Relaxed point defects in Ca2Hf7O16 (R-3)

Each is one defect in a periodic cell, named by the atoms that it adds and removes. Nearby atoms may have rearranged, and its site needn't be the most stable one. Unless it was free, the lattice is the bulk crystal's, which may come from another functional.

One O vacancy (Ca6Hf21O47, charge -2), relaxed in HSE06:
74
Lattice="-3.1636 -1.8265 -8.7851 -9.4909 -5.4796 0 -9.4909 5.4796 0" pbc="T T T"
Ca -12.667 0.005 -8.775
Ca -6.324 -0.015 -8.754
Ca -9.479 -5.456 -8.695
O -11.687 -5.835 -7.691
O -15.001 -3.392 -7.694
O -8.574 -3.389 -7.696
O -4.984 -1.867 -7.701
O -17.63 -1.758 -7.737
O -11.254 -1.742 -7.695
O -8.542 -0.274 -7.736
O -14.934 -0.238 -7.704
O -11.791 2.049 -7.742
O -12.647 -3.656 -6.46
O -9.491 1.829 -6.339
O -9.46 -5.443 -6.211
O -12.702 0.006 -6.23
O -6.31 -0.047 -6.237
Hf -11.457 -5.24 -5.761
Hf -14.626 -3.898 -5.774
Hf -5.618 -1.973 -5.75
Hf -18.181 -1.81 -5.782
Hf -11.88 -1.82 -5.765
Hf -8.291 0.214 -5.792
Hf -11.49 1.595 -5.786
Hf -8.136 -3.874 -5.738
Hf -14.719 0.373 -5.747
O -7.774 -1.892 -5.262
O -16.617 -0.307 -5.261
O -13.572 2.196 -5.27
O -16.769 -3.343 -5.218
O -10.324 -0.242 -5.212
O -10.87 3.583 -5.214
O -10.57 -3.346 -5.125
O -13.954 -2 -5.135
O -3.945 -0.138 -5.142
O -11.25 -5.422 -3.564
O -8.567 -3.999 -3.576
O -18.16 -1.622 -3.642
O -11.817 -1.546 -3.556
O -5.517 -1.537 -3.582
O -14.397 0.063 -3.588
O -8.137 0.091 -3.635
O -11.664 1.514 -3.639
O -5.401 1.496 -3.567
Hf -7.458 -2.127 -3.063
Hf -16.579 0.08 -3.065
Hf -13.929 2.042 -3.073
Hf -10.659 -3.435 -3.009
Hf -13.841 -2.031 -3.012
Hf -10.284 -0.015 -3.029
Hf -3.972 -0.009 -3.02
Hf -7.491 2.049 -3.033
Hf -10.688 3.431 -3.038
O -15.823 -1.793 -2.566
O -9.459 -1.839 -2.557
O -12.681 3.634 -2.588
O -12.655 -3.649 -2.477
O -9.489 1.824 -2.444
O -15.818 1.824 -2.195
O -13.589 -1.521 -1.067
O -7.26 -1.479 -1.098
O -17.268 -0.086 -1.136
O -10.839 -0.054 -1.064
O -4.524 -0.04 -1.072
O -13.449 1.545 -1.142
O -7.16 1.582 -1.093
O -10.448 3.946 -1.099
O -10.368 -3.894 -1.037
Ca -15.833 -1.816 -0.041
Ca -9.477 -1.816 -0.041
Hf -12.656 0.031 -0.007
Hf -6.316 -0.011 -0.004
Ca -12.654 3.641 -0.028
Hf -9.501 5.46 -0.007
